Relaxed surfaces of KTlBr4 (I41/a)

Miller indices refer to the conventional cell with roughly a = 7.2 Å, c = 16.0 Å. A slab's termination, or an adsorbate's site, needn't be the most stable one. Unless it was free, the lattice is the bulk crystal's, which may come from another functional.

A (001) slab (16 Br, 4 K and 4 Tl atoms), relaxed in r2SCAN+rVV10:
24
Lattice="7.2158 0 0 0 7.2158 0 0 0 30.3786" pbc="T T F"
Br 5.442 4.233 7.734
Br 1.774 6.591 7.734
K 3.608 1.804 9.158
Tl 0 5.412 9.206
Br 5.973 0.039 10.581
Br 1.243 3.569 10.581
Br 2.367 0.003 11.774
Br 4.849 3.605 11.774
K 0 1.804 13.187
Tl 3.608 5.412 13.183
Br 1.795 4.18 14.592
Br 5.42 6.643 14.592
Br 1.795 0.572 15.786
Br 5.42 3.036 15.786
Tl 3.608 1.804 17.195
K 0 5.412 17.192
Br 2.367 3.611 18.604
Br 4.849 7.213 18.604
Br 5.973 3.647 19.798
Br 1.243 7.177 19.798
Tl 0 1.804 21.173
K 3.608 5.412 21.221
Br 5.442 0.625 22.645
Br 1.774 2.983 22.645

A (112) slab (24 Br, 6 K and 6 Tl atoms), relaxed in r2SCAN+rVV10:
36
Lattice="9.4922 0 0 0 10.2048 0 0 0 29.3099" pbc="T T F"
Br 2.268 1.051 7.689
Br 6.037 0.652 9.114
Br 9.459 8.458 9.191
Br 5.736 6.676 9.875
Tl 2.378 1.222 10.211
Tl 7.163 8.858 10.316
K 6.953 3.612 10.389
K 2.399 6.472 10.449
Br 3.692 3.443 10.79
Br 0.03 1.766 11.297
Br 3.285 9.378 11.54
Br 9.069 5.9 12.043
Br 7.132 9.286 12.887
Br 6.697 3.422 13.621
Br 3.427 6.009 13.601
Br 2.971 1.678 14.307
K 9.103 1.252 14.548
Tl 9.139 6.368 14.61
Tl 4.36 3.837 14.7
K 4.396 8.953 14.762
Br 1.036 8.526 15.002
Br 0.58 4.196 15.709
Br 6.802 6.783 15.689
Br 6.367 0.919 16.423
Br 4.43 4.304 17.267
Br 0.722 0.826 17.77
Br 3.977 8.439 18.013
Br 0.315 6.762 18.52
K 1.607 3.733 18.861
K 6.546 6.593 18.92
Tl 6.336 1.347 18.994
Tl 1.628 8.983 19.099
Br 7.763 3.529 19.435
Br 4.04 1.746 20.119
Br 7.462 9.553 20.196
Br 1.739 9.154 21.621

A (114) slab (32 Br, 8 K and 8 Tl atoms), relaxed in r2SCAN+rVV10 with the first 24 atoms held:
48
Lattice="10.2048 0 0 5.1024 12.9694 0 0 0 31.4533" pbc="T T F"
Tl 3.827 7.179 13.365
K 8.929 7.179 13.365
Br 3.415 4.616 13.588
Br 14.428 11.112 13.579
Br 9.341 3.991 14.078
Br 8.532 10.464 14.087
Br 5.966 1.874 14.226
Br 11.877 8.371 14.217
Br 1.688 1.249 14.716
Br 5.981 7.722 14.726
Tl 6.378 11.656 14.939
K 11.48 11.656 14.939
K 3.827 3.164 16.514
Tl 8.929 3.164 16.514
Br 8.517 0.601 16.737
Br 9.326 7.098 16.728
Br 3.43 6.449 17.236
Br 9.341 12.946 17.227
Br 6.775 4.356 17.366
Br 5.966 10.829 17.375
Br 11.083 3.707 17.875
Br 11.893 10.204 17.865
K 6.378 7.641 18.088
Tl 11.48 7.641 18.088
Br 9.761 11.646 7.814
Tl 9.058 11.04 10.184
Br 4.5 2.041 10.313
K 14.087 11.143 10.322
Br 8.359 8.555 10.444
Br 3.992 7.86 10.877
Br 6.874 12.335 10.923
Br 8.684 1.508 10.97
Br 6.883 5.264 11.466
Br 11.175 11.55 11.66
K 1.534 2.56 11.76
Tl 6.494 2.736 11.815
Tl 8.813 12.084 19.639
K 13.773 12.26 19.694
Br 4.132 3.27 19.794
Br 8.424 9.555 19.987
Br 1.521 0.342 20.483
Br 8.433 2.485 20.53
Br 11.315 6.96 20.576
Br 6.948 6.264 21.01
K 11.425 3.676 21.132
Br 10.807 12.779 21.14
Tl 6.25 3.78 21.269
Br 5.546 3.174 23.639

A (101) slab (16 Br, 4 K and 4 Tl atoms), relaxed in r2SCAN+rVV10 with the first 10 atoms held:
24
Lattice="7.2158 0 0 -3.6079 8.7798 0 0 0 27.1848" pbc="T T F"
Tl 1.804 7.639 11.125
Br -0.572 4.526 11.713
Br 3.036 5.611 12.202
K 1.804 2.508 12.77
Br -0.011 8.415 12.826
Br 0.011 0.249 14.358
K -1.804 6.156 14.415
Br 4.18 3.053 14.983
Br 0.572 4.137 15.472
Tl 5.412 1.025 16.059
Br -0.049 3.138 7.635
K 1.79 0.275 8.121
Br 4.186 5.968 8.329
Br 0.665 7.059 8.871
Tl 5.515 4.032 9.422
Br 3.632 2.257 9.941
Br -0.03 0.714 10.66
Br 0.03 7.95 16.524
Br 3.584 6.407 17.243
Tl 1.7 4.632 17.763
Br 6.55 1.605 18.314
Br 3.03 2.696 18.856
K -1.79 8.389 19.064
Br 0.049 5.526 19.55

A (213) slab (32 Br, 8 K and 8 Tl atoms), relaxed in r2SCAN+rVV10 with the first 18 atoms held:
48
Lattice="9.4922 0 0 2.7427 15.9003 0 0 0 28.3297" pbc="T T F"
Br 6.155 10.969 11.96
Br 9.89 14.373 12.266
Tl 7.119 8.596 12.439
Tl 2.373 11.052 13.129
Br 9.095 5.275 13.303
Br 3.337 8.68 13.609
K 7.119 13.508 13.82
Br 6.72 2.41 14.068
Br 3.78 13.015 14.105
Br 2.969 0.556 14.224
Br 9.522 11.162 14.262
K 9.123 0.064 14.51
Br 3.412 4.892 14.721
Br 7.147 8.297 15.027
Tl 4.376 2.52 15.2
Tl 9.123 4.976 15.891
Br 9.095 15.099 16.064
Br 0.594 2.603 16.37
Br 2.16 1.885 7.76
Br 2.691 14.663 8.577
Br 8.431 12.677 8.689
Br 6.057 1.054 9.025
K 5.068 12.455 9.187
Tl 9.815 14.649 9.662
Tl 2.299 1.316 10.221
Br 2.315 11.256 10.551
Br 6.068 14.924 10.904
K 6.935 3.521 11.036
Br 9.371 8.484 11.176
Br 3.689 3.287 11.331
Br 5.705 6.669 11.33
Br 9.526 1.566 11.535
K 2.35 6.221 11.819
K 4.399 7.351 16.511
Br 6.716 12.006 16.795
Br 10.537 6.903 17
Br 3.061 10.285 16.999
Br 6.87 5.088 17.153
K 9.306 10.051 17.294
Br 3.424 14.548 17.425
Br 4.434 2.316 17.779
Tl 4.45 12.256 18.109
Tl 9.17 14.823 18.668
K 1.682 1.116 19.142
Br 10.185 12.518 19.304
Br 7.81 0.894 19.641
Br 6.801 14.81 19.752
Br 4.589 11.687 20.57

A (110) slab (24 Br, 6 K and 6 Tl atoms), relaxed in r2SCAN+rVV10:
36
Lattice="9.4922 0 0 -4.0068 8.6051 0 0 0 32.6245" pbc="T T F"
Br 3.714 4.813 7.764
Br -1.978 5.239 9.495
Tl 5.114 4.291 9.818
K -1.536 8.5 10.111
Br 5.226 1.682 10.221
Br 1.358 3.137 10.278
Br 4.226 5.48 11.993
Br 0.372 6.787 12.147
Tl 0.422 4.171 12.44
K 3.103 8.592 12.473
Br 0.976 0.419 12.934
Br 7.541 3.195 12.942
Br 4.718 1.046 14.617
Br 1.789 3.895 14.647
K 5.085 4.314 14.981
Tl -1.609 8.564 15.086
Br 4.071 7.506 15.417
Br -1.617 6.002 15.483
Br 7.102 2.604 17.141
Br 1.414 1.099 17.208
Tl 7.094 0.041 17.538
K 0.4 4.291 17.643
Br 3.696 4.71 17.977
Br 0.767 7.56 18.008
Br -2.056 5.41 19.683
Br 4.509 8.186 19.691
K 2.382 0.014 20.152
Tl 5.064 4.434 20.184
Br 5.113 1.818 20.477
Br 1.26 3.125 20.631
Br 4.128 5.468 22.347
Br 0.259 6.923 22.404
K 7.022 0.105 22.513
Tl 0.372 4.314 22.806
Br 7.463 3.366 23.129
Br 1.772 3.792 24.861

A (123) slab (32 Br, 8 K and 8 Tl atoms), relaxed in r2SCAN+rVV10 with the first 22 atoms held:
48
Lattice="9.4922 0 0 -2.7427 15.9003 0 0 0 29.2642" pbc="T T F"
K 7.751 2.974 12.216
Br 4.412 2.703 12.716
Br -2.14 13.279 12.687
Tl 3.005 0.518 12.906
Br 7.779 8.979 13.2
Br 0.235 5.502 13.303
Tl 5.008 13.963 13.597
Br 0.661 1.202 13.816
Br 3.601 11.778 13.786
K 0.262 11.507 14.287
Br 1.227 14.643 14.551
Br 4.044 5.914 14.713
K 5.008 9.051 14.977
Br 7.352 3.455 15.448
Br 1.67 8.779 15.478
Tl 0.262 6.595 15.668
Br 5.036 15.056 15.962
Br 6.984 11.578 16.064
Tl 5.008 4.139 16.358
Br 3.601 1.954 16.548
Br 7.411 7.278 16.577
K 0.262 1.683 17.048
Br 2.909 9.313 7.709
Br 6.723 9.372 9.094
K -1.807 12.47 9.615
Br 0.571 7.024 9.832
Tl 3.12 10.317 10.031
Br 4.407 12.569 9.978
Br 0.054 15.551 10.48
Tl 7.834 7.836 10.86
Br 6.357 5.628 10.997
Br 0.728 10.983 10.992
K 3.044 5.565 11.569
Br 3.96 8.614 11.839
Br 4.036 15.724 11.966
Br 1.235 4.833 17.299
Br 1.311 11.943 17.425
K 2.227 14.993 17.695
Br 4.543 9.574 18.272
Br -1.086 14.929 18.267
Tl 6.929 12.721 18.404
Br 5.216 5.007 18.784
Tl 2.151 10.24 19.234
Br 0.863 7.988 19.286
Br 4.7 13.533 19.432
K 7.078 8.088 19.649
Br -1.453 11.186 20.171
Br 2.362 11.244 21.556
